Relaxed structures from a DFT study of Cu on Zn's site in ZnO (P63mc)

They can include metastable forms, forms that only their symmetry keeps from distorting, and reference structures, such as a clean host or a free molecule. Many lattices were held, and may come from another functional. Learned potentials proposed many of the starting structures, and made any amorphous part.

A supercell with the defect (1 Cu, 70 O and 69 Zn atoms, charge +1, net moment 2 μB), relaxed in HSE06:
140
Lattice="0 11.2078 -5.2115 8.0885 -8.4059 -5.2115 -8.0885 -8.4059 -5.2115" pbc="T T T"
O 0.001 -9.337 -13.665
O 0.007 -3.751 -13.667
Zn -0.024 -7.481 -13.05
Zn -1.624 -4.666 -13.025
Zn 1.626 -4.656 -13.045
Zn -3.227 -1.865 -13.034
Zn 0.005 -1.873 -13.03
Zn 3.232 -1.869 -13.028
O 0.017 -13.111 -11.051
O 1.616 -10.28 -11.057
O 0.015 -7.463 -11.088
O 3.225 -7.466 -11.082
O -1.617 -4.662 -11.052
O 1.618 -4.687 -11.084
O 0 -1.875 -11.053
O 3.227 -1.877 -11.052
O -3.244 -1.843 -11.05
O -1.617 0.932 -11.055
O 1.612 0.929 -11.055
O 4.834 0.925 -11.057
O -1.609 -10.279 -11.049
O -3.229 -7.472 -11.042
O -4.875 1.01 -11.001
Cu -6.494 1.814 -10.47
Zn -0.019 -14.961 -10.421
Zn -1.604 -12.151 -10.431
Zn 1.62 -12.143 -10.423
Zn 0.005 -9.333 -10.432
Zn -1.608 -6.533 -10.433
Zn 1.62 -6.538 -10.41
Zn -3.233 -3.725 -10.427
Zn 0.008 -3.741 -10.425
Zn 3.229 -3.741 -10.422
Zn -4.855 -0.94 -10.417
Zn -1.607 -0.935 -10.419
Zn 1.615 -0.936 -10.419
Zn 4.837 -0.94 -10.419
Zn -3.185 1.897 -10.41
Zn 0.006 1.867 -10.42
Zn 3.22 1.865 -10.419
Zn 6.414 1.878 -10.42
O -6.46 1.859 -8.58
O -1.609 -12.147 -8.451
O 0.001 -9.333 -8.456
O 3.227 -9.334 -8.455
O -1.608 -6.535 -8.456
O -6.47 -3.733 -8.451
O -4.856 -0.927 -8.452
O -4.848 4.661 -8.453
O 1.617 -12.146 -8.448
O -3.233 -9.342 -8.432
O -4.857 -6.547 -8.429
O 1.619 -6.534 -8.444
O 4.846 -6.536 -8.449
O -3.237 -3.734 -8.448
O 0.007 -3.736 -8.449
O 3.232 -3.736 -8.445
O 6.474 -3.738 -8.441
O -1.617 -0.932 -8.442
O 1.618 -0.932 -8.438
O 4.853 -0.934 -8.441
O -3.223 1.875 -8.442
O 0.004 1.869 -8.441
O 3.235 1.869 -8.439
O 6.467 1.871 -8.448
O -1.613 4.672 -8.445
O 1.62 4.675 -8.437
O 4.854 4.675 -8.444
Zn -4.847 -10.262 -7.837
Zn -1.604 -10.279 -7.826
Zn 1.615 -10.275 -7.822
Zn 4.833 -10.279 -7.826
Zn -3.217 -7.466 -7.827
Zn 0.004 -7.471 -7.813
Zn 3.233 -7.473 -7.812
Zn -4.853 -4.667 -7.827
Zn -1.613 -4.667 -7.824
Zn 1.619 -4.668 -7.804
Zn 4.849 -4.668 -7.817
Zn -6.472 -1.871 -7.819
Zn -3.232 -1.869 -7.819
Zn 0.002 -1.87 -7.816
Zn 3.234 -1.869 -7.812
Zn 6.466 -1.871 -7.817
Zn -4.82 0.929 -7.831
Zn -1.604 0.932 -7.807
Zn 1.619 0.934 -7.808
Zn 4.845 0.931 -7.81
Zn -3.223 3.743 -7.807
Zn 0.003 3.736 -7.813
Zn 3.237 3.737 -7.815
Zn -1.629 6.537 -7.822
Zn 1.615 6.539 -7.824
O -6.451 -7.582 -5.802
O -3.22 -7.466 -5.847
O 0.005 -7.474 -5.837
O 3.236 -7.475 -5.835
O 6.468 -7.476 -5.843
O -4.864 -4.697 -5.844
O -1.619 -4.665 -5.843
O 1.621 -4.667 -5.824
O 4.856 -4.668 -5.835
O -3.245 -1.871 -5.842
O -0.004 -1.867 -5.832
O 3.238 -1.867 -5.827
O -1.619 0.936 -5.829
O 1.62 0.936 -5.823
O -3.239 3.737 -5.834
O 0 3.74 -5.831
O 3.237 3.743 -5.833
O -1.626 6.543 -5.84
O 1.614 6.565 -5.838
O -0.019 9.369 -5.818
Zn -4.819 -6.544 -5.208
Zn -1.601 -6.527 -5.212
Zn 1.62 -6.539 -5.206
Zn 4.845 -6.533 -5.212
Zn -3.243 -3.741 -5.221
Zn -0.003 -3.735 -5.21
Zn 3.24 -3.734 -5.203
Zn -4.859 -0.93 -5.219
Zn -1.627 -0.937 -5.216
Zn 1.616 -0.937 -5.217
Zn 4.862 -0.937 -5.211
Zn -3.241 1.869 -5.214
Zn -0.001 1.871 -5.206
Zn 3.241 1.873 -5.21
Zn -1.622 4.67 -5.208
Zn 1.618 4.678 -5.219
Zn -0.019 7.456 -5.212
O -3.244 -3.741 -3.241
O -0.006 -3.733 -3.221
O 3.238 -3.72 -3.208
O -1.632 -0.935 -3.231
O 1.608 -0.948 -3.216
O 0.009 1.857 -3.211
Zn -0.028 -1.871 -2.628
Zn -1.631 0.935 -2.615
Zn 1.622 0.919 -2.638
Zn 0.004 3.737 -2.613
